Relaxed structures from a DFT study of interstitial H in amorphous InGaZnO4 of low density (4.75 g/cm³)

They can include metastable forms and reference structures, such as a clean host or a free molecule. Learned potentials proposed many of the starting structures, and made any amorphous part.

A periodic cell (Ga24HIn24O96Zn24, charge +1), relaxed in r2SCAN:
169
Lattice="13.9184 0 0 0 13.9184 0 0 0 13.9184" pbc="T T T"
O 6.367 2.209 0.095
O 1.556 6.244 0.267
In 0.233 4.45 0.434
Ga 10.347 10.752 0.44
O 12.234 11.514 0.454
O 9.802 12.58 0.527
O 0.634 0.252 0.625
O 5.834 11.843 0.57
O 13.262 8.671 0.702
In 0.362 10.487 0.781
In 6.02 0.141 0.925
O 11.488 0.788 0.979
O 8.957 2.697 1.001
H 8.624 1.785 1.117
O 6.569 5.21 1.112
O 10.43 7.162 1.284
In 7.054 10.422 1.345
O 12.979 2.948 1.397
Ga 13.264 1.142 1.564
Zn 7.056 3.424 1.588
O 4.621 7.845 1.66
In 10.93 2.853 1.848
In 0.605 7.359 1.828
O 13.418 5.639 1.938
O 7.449 8.493 1.86
O 2.472 12.389 1.921
Zn 9.862 13.82 2.015
O 1.911 9.12 2.11
O 7.838 0.4 2.188
O 10.373 10.098 2.199
Zn 11.665 6.035 2.329
Zn 12.029 11.409 2.437
In 6.347 6.784 2.46
O 13.884 11.111 2.74
In 9.337 8.079 2.76
Ga 3.595 8.813 2.808
O 5.337 13.346 2.908
O 10.672 4.486 3.02
O 7.876 11.521 2.964
Ga 3.914 12.209 3.026
O 13.469 0.563 3.274
O 4.592 10.442 3.291
O 10.764 12.555 3.261
O 10.37 1.416 3.421
O 7.307 3.23 3.453
In 0.886 12.891 3.506
Ga 7.09 13.097 3.456
O 8.238 6.297 3.58
Zn 0.792 9.639 3.75
Ga 9.537 11.081 3.735
O 13.908 7.934 3.795
O 5.474 5.722 4.028
O 10.925 6.994 4.015
In 8.499 1.763 4.236
Ga 9.807 5.513 4.243
O 9.093 9.33 4.359
O 3.56 8.107 4.504
O 2.783 12.674 4.493
In 11.821 13.886 4.546
Zn 12.271 8.117 4.704
In 7.085 4.683 4.92
O 7.591 0.021 4.964
Ga 5.306 9.981 5
O 13.417 12.605 5.105
O 6.332 8.438 5.223
O 1.338 10.268 5.483
O 9.913 11.526 5.489
O 6.846 10.91 5.616
O 9.142 4.712 5.725
In 5.03 6.811 5.726
Ga 7.91 9.302 5.738
O 12.133 9.559 5.895
Ga 2.664 11.563 5.92
O 7.639 2.477 6.124
O 10.755 0.459 6.23
O 4.019 10.354 6.218
Zn 13.431 11.032 6.173
In 2.552 8.669 6.287
Ga 10.603 10.218 6.604
O 6.418 5.549 6.717
In 6.825 0.693 6.857
Zn 9.697 12.873 6.855
O 5.332 13.026 6.962
O 9.095 9.231 7.135
O 3.778 7.311 7.238
Ga 6.7 11.795 7.231
In 8.841 3.584 7.419
O 2.301 12.139 7.602
O 7.993 13.051 7.654
Zn 11.246 1.089 7.922
O 13.625 11.189 8.053
O 10.592 11.412 8.098
Zn 3.844 13.118 8.065
O 1.943 9.088 8.232
O 10.203 2.537 8.452
O 6.951 10.517 8.526
Zn 6.434 5.51 8.616
Ga 1.377 10.787 8.613
O 6.067 1.314 8.667
Zn 8.918 10.36 8.778
Zn 3.595 8.271 8.984
Zn 12.29 12.147 9.032
O 12.248 0.216 9.232
O 7.737 3.861 9.159
O 5.097 4.254 9.35
Ga 6.224 2.863 9.613
O 3.612 13.901 9.757
O 4.284 9.87 9.94
Zn 5.633 0.069 10.096
O 7.189 6.613 10.086
Ga 5.956 10.542 10.064
O 4.428 7 10.177
Zn 2.358 1.334 10.318
O 0.559 2.094 10.267
Zn 9.835 2.912 10.305
O 1.729 11.064 10.397
Ga 12.749 1.409 10.531
O 9.522 9.931 10.52
O 9.935 4.923 10.654
O 6.111 12.252 10.735
In 3.923 5.037 10.816
O 12.537 11.243 10.77
O 11.757 2.895 10.919
O 1.952 5.644 10.913
Zn 2.712 12.622 10.93
Ga 5.896 7.592 11.048
O 3.106 2.939 11.115
Ga 8.375 5.699 11.124
O 5.881 1.827 11.227
In 1.097 3.796 11.345
O 6.655 9.271 11.286
Ga 10.886 10.859 11.305
Zn 3.199 10.036 11.578
Zn 0.232 10.614 11.572
O 8.91 2.061 11.849
In 11.695 4.83 11.76
O 13.844 8.654 11.88
O 10.259 12.497 11.866
O 2.013 0.222 12.045
In 8.585 9.038 12.125
O 12.941 0.552 12.185
O 7.52 4.541 12.312
O 13.641 5.055 12.343
In 1.285 7.091 12.271
Ga 7.278 1.568 12.436
O 3.733 11.786 12.4
O 11.561 6.893 12.513
O 8.736 7.022 12.507
O 2.866 8.457 12.58
Zn 5.612 12.167 12.599
In 4.311 2.331 12.789
O 4.588 4.412 12.763
O 5.674 7.016 12.806
Ga 0.641 1.099 12.906
O 10.904 9.648 12.864
Zn 8.616 12.55 12.894
O 7.12 13.707 12.95
Ga 12.387 8.434 12.99
Zn 9.063 3.54 13.083
O 1.14 11.425 13.146
O 1.156 2.847 13.263
Ga 6.127 5.282 13.277
In 11.62 13.292 13.307
O 10.542 4.615 13.614
Ga 10.129 6.448 13.598
O 8.476 10.478 13.639
Zn 4.114 7.743 13.762
In 2.562 12.946 13.821
O 4.151 0.552 13.895

A periodic cell (Ga24HIn24O96Zn24, charge +1), relaxed in HSE06:
169
Lattice="13.9184 0 0 0 13.9184 0 0 0 13.9184" pbc="T T T"
O 6.387 2.204 0.082
O 1.514 6.243 0.263
In 0.186 4.457 0.43
Ga 10.367 10.754 0.441
O 12.239 11.531 0.471
O 9.809 12.574 0.541
O 0.629 0.274 0.642
O 5.887 11.835 0.552
O 13.278 8.684 0.688
In 0.353 10.497 0.783
In 6.027 0.134 0.898
O 11.496 0.779 1.019
O 8.978 2.715 1.02
H 8.636 1.811 1.12
O 6.551 5.217 1.106
O 10.409 7.144 1.294
In 7.1 10.425 1.336
O 12.954 2.954 1.438
Ga 13.27 1.157 1.592
Zn 7.048 3.435 1.591
O 4.627 7.857 1.668
In 0.587 7.357 1.821
In 10.926 2.822 1.927
O 13.397 5.648 1.928
O 7.448 8.498 1.86
O 2.469 12.411 1.915
Zn 9.86 13.803 2.038
O 1.908 9.099 2.113
O 7.824 0.397 2.174
O 10.369 10.101 2.202
Zn 11.643 6.016 2.347
In 6.342 6.789 2.443
Zn 12.027 11.403 2.45
O 13.894 11.112 2.734
In 9.327 8.069 2.76
Ga 3.587 8.802 2.819
O 5.324 13.331 2.869
O 7.877 11.527 2.962
Ga 3.9 12.207 3.024
O 10.666 4.471 3.062
O 13.476 0.563 3.298
O 4.561 10.441 3.313
O 10.768 12.548 3.289
Ga 7.068 13.096 3.431
O 10.333 1.404 3.458
O 7.283 3.24 3.464
In 0.883 12.888 3.508
O 8.231 6.292 3.57
Zn 0.786 9.623 3.738
Ga 9.529 11.069 3.74
O 13.896 7.922 3.784
O 5.472 5.745 4.013
O 10.907 6.99 4.03
In 8.448 1.754 4.221
Ga 9.793 5.517 4.26
O 9.058 9.32 4.342
O 3.535 8.09 4.507
O 2.768 12.662 4.488
In 11.838 13.865 4.561
Zn 12.281 8.077 4.734
O 7.525 0.033 4.938
In 7.071 4.711 4.906
Ga 5.297 9.98 5.009
O 13.422 12.576 5.09
O 6.309 8.437 5.249
O 1.335 10.244 5.477
O 9.9 11.488 5.495
O 6.835 10.896 5.626
O 9.104 4.75 5.744
In 5.003 6.807 5.712
Ga 7.898 9.291 5.738
O 12.127 9.532 5.913
Ga 2.647 11.544 5.908
O 7.672 2.445 6.125
O 4 10.343 6.212
Zn 13.43 11.007 6.177
O 10.828 0.406 6.262
In 2.546 8.662 6.289
Ga 10.597 10.189 6.609
O 6.369 5.534 6.695
In 6.822 0.688 6.852
Zn 9.728 12.846 6.866
O 5.338 13.026 6.984
O 9.089 9.203 7.129
O 3.753 7.292 7.222
Ga 6.712 11.802 7.229
In 8.848 3.576 7.4
O 2.298 12.133 7.584
O 8.004 13.062 7.62
Zn 11.295 1.137 7.919
Zn 3.814 13.148 8.041
O 13.639 11.199 8.05
O 10.597 11.385 8.095
O 1.943 9.087 8.224
O 10.232 2.577 8.428
O 6.967 10.537 8.529
O 6.051 1.306 8.649
Zn 6.424 5.487 8.602
Ga 1.383 10.784 8.608
Zn 8.93 10.331 8.781
Zn 3.592 8.244 8.977
Zn 12.304 12.156 9.032
O 7.717 3.843 9.109
O 12.264 0.234 9.242
O 5.081 4.237 9.349
Ga 6.215 2.852 9.587
O 3.59 13.908 9.749
O 4.303 9.833 9.946
Zn 5.613 0.069 10.088
O 7.19 6.601 10.073
Ga 5.958 10.535 10.052
O 4.431 6.975 10.179
Zn 2.353 1.348 10.338
O 0.555 2.113 10.289
Zn 9.851 2.936 10.289
O 1.743 11.065 10.389
Ga 12.749 1.421 10.549
O 9.535 9.951 10.536
O 9.943 4.954 10.617
O 6.081 12.244 10.725
In 3.92 5.021 10.813
O 12.544 11.235 10.759
O 11.759 2.911 10.911
O 1.959 5.633 10.946
Zn 2.705 12.632 10.941
Ga 5.902 7.584 11.03
Ga 8.396 5.727 11.121
O 5.894 1.829 11.214
O 3.1 2.938 11.159
O 6.669 9.261 11.263
Ga 10.903 10.87 11.321
In 1.092 3.8 11.372
Zn 3.208 10.04 11.572
Zn 0.245 10.618 11.564
In 11.689 4.851 11.732
O 8.911 2.085 11.841
O 13.878 8.649 11.879
O 10.291 12.506 11.895
O 1.988 0.219 12.061
In 8.582 9.055 12.109
O 12.924 0.574 12.212
O 7.555 4.578 12.32
O 13.619 5.038 12.339
In 1.317 7.101 12.281
Ga 7.29 1.566 12.419
O 3.72 11.793 12.413
O 11.578 6.915 12.502
O 8.766 7.058 12.484
O 2.89 8.457 12.583
Zn 5.604 12.158 12.593
O 4.624 4.411 12.74
In 4.35 2.34 12.788
O 5.697 7.026 12.794
Ga 0.629 1.109 12.922
O 10.942 9.668 12.867
Zn 8.637 12.56 12.904
O 7.134 13.711 12.932
Ga 12.413 8.444 12.972
Zn 9.08 3.547 13.092
O 1.133 11.431 13.16
O 1.113 2.859 13.282
Ga 6.147 5.295 13.264
In 11.627 13.304 13.341
O 10.545 4.653 13.567
Ga 10.149 6.476 13.582
O 8.503 10.468 13.633
Zn 4.155 7.766 13.76
In 2.555 12.957 13.821
O 4.167 0.56 13.876

A periodic cell (Ga24HIn24O96Zn24, net moment 1 μB), relaxed in r2SCAN:
169
Lattice="13.9184 0 0 0 13.9184 0 0 0 13.9184" pbc="T T T"
O 4.167 0.559 0.056
O 6.347 2.237 0.097
O 1.537 6.22 0.279
In 0.152 4.433 0.434
Ga 10.359 10.69 0.477
O 12.249 11.508 0.476
O 9.744 12.5 0.482
O 5.888 11.809 0.576
O 0.627 0.241 0.672
O 13.298 8.686 0.678
In 0.381 10.512 0.803
In 6.068 0.161 0.953
O 11.483 0.699 0.992
O 9.016 2.661 0.951
O 6.646 5.158 1.134
O 10.411 7.125 1.301
O 12.901 2.93 1.405
In 7.053 10.352 1.396
Ga 13.223 1.133 1.581
Zn 7.319 3.373 1.558
O 4.601 7.756 1.687
In 0.593 7.353 1.824
In 10.835 2.83 1.856
O 13.395 5.641 1.941
O 2.453 12.338 1.931
Zn 9.766 13.852 1.926
O 7.386 8.446 2.016
O 1.918 9.098 2.139
O 7.789 0.312 2.285
O 10.431 10.059 2.251
Zn 11.636 5.988 2.356
In 6.339 6.69 2.491
Zn 12.028 11.433 2.457
In 9.321 8.039 2.791
Ga 3.598 8.757 2.825
O 13.881 11.099 2.762
O 5.318 13.266 2.918
O 7.866 11.443 3.009
Ga 3.886 12.159 3.044
O 10.723 4.441 3.123
O 10.707 12.562 3.211
O 13.456 0.568 3.297
O 4.586 10.394 3.304
O 10.352 1.379 3.446
O 7.31 3.217 3.47
In 0.858 12.89 3.523
Ga 7.051 12.998 3.517
O 8.243 6.247 3.624
Ga 9.558 11.056 3.738
O 13.897 7.928 3.795
Zn 0.796 9.625 3.768
O 10.915 6.982 4.036
O 5.462 5.67 4.076
In 8.439 1.681 4.174
Ga 9.817 5.482 4.295
O 9.119 9.304 4.395
O 3.58 8.092 4.54
O 2.758 12.652 4.505
In 11.761 13.876 4.516
Zn 12.258 8.115 4.703
In 7.098 4.638 4.956
Ga 5.299 9.933 5.015
O 7.557 13.879 5.008
O 13.366 12.581 5.097
O 6.332 8.409 5.295
O 1.341 10.252 5.507
O 9.96 11.52 5.487
O 6.837 10.891 5.616
O 9.14 4.76 5.811
In 5.028 6.773 5.762
Ga 7.914 9.285 5.753
O 12.151 9.53 5.932
Ga 2.665 11.552 5.941
O 7.665 2.447 6.125
O 4.022 10.345 6.236
Zn 13.429 11.027 6.188
O 10.773 0.426 6.256
In 2.559 8.661 6.319
Ga 10.616 10.205 6.613
O 6.397 5.506 6.742
In 6.849 0.678 6.888
Zn 9.707 12.854 6.866
O 5.338 13.017 6.983
O 9.101 9.238 7.154
Ga 6.699 11.78 7.231
O 3.763 7.285 7.268
In 8.876 3.536 7.428
O 2.325 12.136 7.624
O 8.006 13.013 7.679
Zn 11.288 1.062 7.93
O 13.655 11.186 8.067
O 10.615 11.4 8.113
Zn 3.866 13.114 8.102
O 1.952 9.081 8.265
O 10.24 2.504 8.466
O 6.954 10.493 8.519
Zn 6.46 5.482 8.632
Ga 1.405 10.788 8.643
O 6.086 1.314 8.684
Zn 8.927 10.37 8.788
Zn 3.592 8.233 9.022
Zn 12.318 12.146 9.04
O 12.3 0.208 9.243
O 7.763 3.85 9.159
O 5.112 4.233 9.373
Ga 6.261 2.859 9.639
O 3.63 13.913 9.784
O 4.277 9.839 9.964
Ga 5.951 10.5 10.044
Zn 5.638 0.117 10.149
O 7.215 6.575 10.097
O 4.449 6.976 10.209
O 0.601 2.09 10.274
Zn 9.888 2.907 10.315
Zn 2.386 1.33 10.382
O 1.775 11.083 10.423
Ga 12.79 1.405 10.545
O 9.537 9.942 10.53
O 9.987 4.941 10.562
O 6.02 12.244 10.67
O 12.57 11.252 10.784
O 11.822 2.911 10.903
In 3.955 5.01 10.855
O 1.985 5.624 10.924
Zn 2.798 12.612 10.976
Ga 8.42 5.649 11.116
Ga 5.933 7.547 11.068
O 3.132 2.923 11.202
O 5.929 1.844 11.25
O 6.68 9.239 11.26
Ga 10.91 10.869 11.307
In 1.116 3.784 11.377
Zn 3.229 10.029 11.63
Zn 0.272 10.633 11.586
In 11.729 4.877 11.691
O 8.961 2.07 11.825
O 10.277 12.523 11.829
O 13.908 8.663 11.856
O 2.034 0.196 12.091
In 8.61 9.005 12.114
O 12.961 0.524 12.19
O 7.584 4.5 12.318
O 13.663 5.085 12.328
In 1.311 7.072 12.286
H 7.411 11.404 12.373
O 3.839 11.781 12.442
Ga 7.34 1.648 12.492
O 11.592 6.95 12.47
O 8.778 6.992 12.476
O 2.91 8.427 12.603
Zn 5.768 12.042 12.588
O 4.636 4.433 12.794
O 5.744 6.998 12.837
O 10.968 9.682 12.845
Zn 8.62 12.601 12.821
Ga 0.647 1.064 12.948
In 4.385 2.341 12.858
Ga 12.441 8.469 12.955
O 7.135 13.782 12.973
Zn 9.17 3.499 13.156
O 1.216 11.4 13.162
O 1.092 2.834 13.283
Ga 6.209 5.251 13.304
In 11.624 13.263 13.315
O 10.64 4.666 13.532
Ga 10.183 6.469 13.576
Zn 4.154 7.684 13.773
O 8.566 10.14 13.845
In 2.629 12.94 13.851

A periodic cell (Ga24HIn24O96Zn24, net moment 1 μB), relaxed in HSE06:
169
Lattice="13.9184 0 0 0 13.9184 0 0 0 13.9184" pbc="T T T"
O 6.357 2.232 0.084
O 1.491 6.24 0.274
In 0.123 4.46 0.417
O 9.73 12.555 0.368
Ga 10.311 10.776 0.47
O 12.223 11.506 0.483
O 6.201 11.771 0.467
O 0.642 0.295 0.671
O 13.256 8.713 0.689
In 0.356 10.518 0.794
In 6.143 0.136 0.882
O 11.527 0.684 1.022
O 9.066 2.691 0.991
O 6.622 5.125 1.13
O 10.348 7.099 1.316
O 12.9 2.949 1.425
Ga 13.255 1.165 1.619
Zn 7.332 3.349 1.575
O 4.615 7.757 1.644
In 0.55 7.362 1.81
In 6.64 10.27 1.766
In 10.858 2.822 1.937
O 13.344 5.668 1.9
O 2.453 12.339 1.92
Zn 9.785 13.839 1.903
O 7.336 8.402 2.049
O 1.913 9.084 2.131
O 7.814 0.315 2.245
O 10.364 10.082 2.205
Zn 11.595 5.982 2.379
In 6.315 6.628 2.494
Zn 12.004 11.384 2.475
O 13.874 11.095 2.749
In 9.277 8.014 2.805
Ga 3.6 8.754 2.758
O 5.331 13.253 2.82
O 7.817 11.448 3.037
Ga 3.887 12.188 3.029
O 10.739 4.43 3.193
O 4.723 10.396 3.173
O 10.686 12.55 3.2
O 13.477 0.575 3.325
O 10.359 1.371 3.475
O 7.316 3.195 3.493
In 0.851 12.879 3.532
Ga 7.046 13.04 3.478
O 8.234 6.205 3.631
Ga 9.514 11.044 3.727
O 13.913 7.909 3.8
Zn 0.788 9.621 3.751
O 5.443 5.648 4.091
O 10.89 6.988 4.059
In 8.458 1.681 4.204
Ga 9.813 5.481 4.337
O 9.07 9.295 4.375
O 3.727 8.258 4.525
O 2.77 12.637 4.488
In 11.763 13.856 4.506
Zn 12.281 8.065 4.736
In 7.097 4.621 4.958
Ga 5.243 9.795 5.003
O 7.516 13.904 4.975
O 13.35 12.55 5.071
O 6.353 8.335 5.355
O 1.354 10.243 5.491
O 9.963 11.482 5.466
O 6.778 10.813 5.608
O 9.123 4.762 5.845
In 5.044 6.724 5.794
Ga 7.905 9.267 5.772
O 12.148 9.5 5.947
Ga 2.671 11.553 5.935
O 7.698 2.408 6.146
O 4.02 10.351 6.223
Zn 13.427 11.004 6.184
O 10.804 0.39 6.256
In 2.559 8.678 6.31
Ga 10.615 10.187 6.612
O 6.383 5.445 6.745
Zn 9.707 12.831 6.838
In 6.839 0.65 6.874
O 5.318 13.015 6.963
O 3.709 7.256 7.211
O 9.103 9.232 7.16
Ga 6.651 11.748 7.187
In 8.874 3.52 7.441
O 2.322 12.141 7.607
O 7.984 12.969 7.615
Zn 11.322 1.084 7.906
O 13.669 11.198 8.054
O 10.616 11.4 8.093
Zn 3.843 13.158 8.081
O 1.966 9.089 8.253
O 10.246 2.502 8.464
O 6.934 10.503 8.511
Zn 6.463 5.449 8.642
Ga 1.41 10.792 8.63
O 6.062 1.269 8.665
Zn 8.91 10.424 8.765
Zn 3.592 8.214 9.007
Zn 12.329 12.153 9.031
O 7.73 3.804 9.144
O 12.334 0.228 9.228
O 5.072 4.217 9.337
Ga 6.206 2.832 9.579
O 3.626 13.898 9.792
O 4.303 9.816 9.961
Zn 5.653 0.068 10.147
O 7.233 6.552 10.095
Ga 5.963 10.507 10.055
O 0.607 2.131 10.247
O 4.479 6.95 10.168
Zn 9.909 2.894 10.322
Zn 2.393 1.352 10.358
O 1.768 11.076 10.411
Ga 12.81 1.426 10.53
O 9.983 4.942 10.547
O 9.459 10.107 10.568
O 12.552 11.181 10.74
O 6.104 12.217 10.728
In 3.951 5.002 10.838
O 11.83 2.923 10.904
O 1.992 5.639 10.935
Ga 5.946 7.534 11.044
Zn 2.744 12.626 10.989
Ga 8.427 5.641 11.132
O 5.894 1.864 11.212
O 3.116 2.938 11.199
O 6.691 9.224 11.255
Ga 10.893 10.946 11.319
In 1.11 3.811 11.361
Zn 3.231 10.013 11.597
Zn 0.264 10.626 11.569
In 11.724 4.903 11.661
O 8.974 2.014 11.846
O 10.467 12.691 11.762
O 13.886 8.67 11.892
O 2.043 0.239 12.097
In 8.614 9.004 12.064
O 13.008 0.576 12.187
O 7.621 4.478 12.339
O 13.645 5.098 12.302
In 1.294 7.081 12.283
Ga 7.287 1.731 12.442
O 8.78 7.016 12.467
O 11.564 6.994 12.465
O 3.755 11.756 12.46
O 2.901 8.414 12.58
Zn 5.645 12.142 12.594
Zn 8.873 13.165 12.619
In 4.36 2.322 12.838
O 4.654 4.401 12.759
O 5.748 6.952 12.798
O 7.159 13.814 12.847
O 10.876 9.726 12.857
Ga 0.674 1.127 12.953
Ga 12.4 8.508 12.964
Zn 9.226 3.458 13.175
O 1.116 11.47 13.167
O 1.096 2.893 13.279
Ga 6.213 5.214 13.295
In 11.774 13.279 13.349
O 10.648 4.691 13.485
Ga 10.178 6.476 13.573
Zn 4.171 7.659 13.719
H 7.863 10.978 13.718
O 8.426 10.187 13.819
In 2.587 12.957 13.849
O 4.229 0.499 13.898

A periodic cell (Ga24HIn24O96Zn24, charge -1), relaxed in r2SCAN:
169
Lattice="13.9184 0 0 0 13.9184 0 0 0 13.9184" pbc="T T T"
O 4.201 0.525 0.031
O 6.362 2.21 0.074
O 1.523 6.216 0.281
O 8.726 9.715 0.271
In 0.126 4.432 0.441
O 9.717 12.38 0.439
O 12.28 11.54 0.547
Ga 10.396 10.611 0.559
O 5.951 11.795 0.568
O 0.6 0.231 0.708
O 13.314 8.704 0.655
In 0.358 10.549 0.81
In 6.109 0.104 0.919
O 8.997 2.683 0.929
O 11.431 0.667 1.002
O 6.601 5.15 1.133
O 10.355 7.152 1.301
O 12.85 2.92 1.372
In 7.088 10.344 1.416
Zn 7.288 3.361 1.536
Ga 13.176 1.125 1.578
O 4.536 7.695 1.684
In 0.574 7.364 1.814
In 10.796 2.822 1.866
O 13.364 5.653 1.935
O 2.478 12.353 1.919
Zn 9.748 13.769 1.882
O 1.917 9.093 2.148
O 7.818 0.291 2.275
Zn 11.591 6.011 2.31
O 7.23 8.485 2.257
O 10.557 10.06 2.37
In 6.278 6.657 2.51
Zn 12.059 11.468 2.529
In 9.247 8.06 2.777
Ga 3.597 8.752 2.824
O 0.001 11.122 2.783
O 5.338 13.261 2.919
O 7.914 11.441 3.023
Ga 3.903 12.158 3.039
O 10.715 4.455 3.105
O 10.696 12.595 3.23
O 13.448 0.605 3.305
O 4.578 10.388 3.313
O 7.273 3.195 3.449
O 10.359 1.413 3.475
In 0.867 12.929 3.508
Ga 7.067 12.978 3.514
O 8.209 6.215 3.614
O 13.863 7.947 3.777
Zn 0.801 9.625 3.767
Ga 9.592 11.044 3.776
O 10.878 6.998 4.01
In 8.427 1.671 4.141
O 5.425 5.636 4.104
Ga 9.802 5.492 4.274
O 9.122 9.291 4.425
O 3.607 8.098 4.548
O 2.764 12.665 4.494
In 11.75 13.912 4.524
Zn 12.207 8.153 4.659
In 7.093 4.618 4.944
Ga 5.303 9.908 5.019
O 7.554 13.879 4.997
O 13.361 12.602 5.078
O 6.326 8.396 5.392
O 1.346 10.26 5.502
O 9.986 11.524 5.514
O 6.84 10.885 5.61
O 9.138 4.757 5.791
In 5.026 6.752 5.792
Ga 7.919 9.28 5.781
O 12.154 9.537 5.933
Ga 2.674 11.558 5.927
O 7.661 2.444 6.1
O 4.023 10.346 6.234
Zn 13.428 11.045 6.166
O 10.788 0.431 6.288
In 2.561 8.669 6.315
Ga 10.63 10.21 6.647
O 6.398 5.471 6.743
In 6.84 0.675 6.867
Zn 9.727 12.855 6.9
O 5.339 13.004 6.971
O 9.115 9.24 7.178
Ga 6.71 11.776 7.228
O 3.724 7.259 7.267
In 8.89 3.517 7.394
O 2.329 12.144 7.608
O 8.006 13.026 7.67
Zn 11.306 1.087 7.954
O 13.66 11.221 8.043
O 10.623 11.409 8.138
Zn 3.874 13.112 8.101
O 1.93 9.084 8.253
O 10.293 2.565 8.454
O 6.964 10.489 8.515
O 6.05 1.317 8.648
Zn 6.488 5.451 8.63
Ga 1.402 10.8 8.628
Zn 8.93 10.343 8.829
Zn 3.569 8.223 9.016
Zn 12.332 12.166 9.05
O 7.777 3.806 9.127
O 12.305 0.228 9.27
O 5.121 4.221 9.372
Ga 6.269 2.843 9.626
O 3.606 0.008 9.769
O 4.252 9.848 9.909
Ga 5.925 10.52 10.025
Zn 5.636 0.108 10.113
O 7.194 6.576 10.067
O 4.418 6.965 10.207
O 0.58 2.096 10.29
Zn 9.863 2.98 10.295
Zn 2.356 1.318 10.392
O 1.782 11.096 10.403
O 9.982 5.01 10.546
O 9.593 9.905 10.541
Ga 12.764 1.424 10.588
O 5.997 12.256 10.631
In 3.95 4.992 10.846
O 12.607 11.229 10.756
O 11.798 2.939 10.923
O 1.978 5.604 10.931
Ga 5.914 7.539 11.046
Zn 2.833 12.604 10.967
Ga 8.446 5.771 11.132
O 5.949 1.826 11.231
O 3.128 2.905 11.209
O 6.614 9.233 11.228
Ga 10.939 10.89 11.297
In 1.11 3.772 11.405
Zn 3.246 10.013 11.601
Zn 0.3 10.629 11.578
In 11.705 4.912 11.71
O 8.951 2.132 11.805
O 0.009 8.656 11.824
O 10.36 12.583 11.77
O 2.034 0.184 12.107
O 12.957 0.545 12.229
In 8.507 9.221 12.182
O 7.604 4.597 12.313
O 13.649 5.079 12.337
In 1.305 7.063 12.284
H 7.734 11.188 12.276
O 8.777 7.146 12.417
O 3.855 11.744 12.422
Ga 7.368 1.604 12.475
O 11.604 6.984 12.477
O 2.902 8.421 12.581
Zn 5.819 12.066 12.567
Zn 8.64 12.482 12.703
In 4.417 2.315 12.839
O 4.648 4.413 12.777
O 5.72 7.007 12.825
Ga 12.459 8.505 12.926
O 11.043 9.761 12.86
O 7.186 13.75 12.945
Ga 0.655 1.048 12.983
Zn 9.135 3.556 13.147
O 1.223 11.395 13.162
O 1.089 2.828 13.312
Ga 6.197 5.269 13.294
In 11.618 13.232 13.323
O 10.574 4.759 13.516
Ga 10.137 6.58 13.54
Zn 4.129 7.678 13.766
In 2.675 12.899 13.828
